Relaxed crystal structures

AlSiP (R3m), relaxed in r2SCAN:
{"group": "R3m", "cell": {"a": 3.853, "c": 28.663}, "sites": [["Al", "3a", 0, 0, 0], ["Al", "3a", 0, 0, 0.4445], ["Si", "3a", 0, 0, 0.2194], ["Si", "3a", 0, 0, 0.9133], ["P", "3a", 0, 0, 0.1396], ["P", "3a", 0, 0, 0.3623]]}

KZnP (P4/nmm), relaxed in r2SCAN:
{"group": "P4/nmm", "origin": 2, "cell": {"a": 4.18, "c": 7.666}, "sites": [["K", "2c", 0.25, 0.25, 0.3472], ["Zn", "2a", 0.75, 0.25, 0], ["P", "2c", 0.25, 0.25, 0.8185]]}
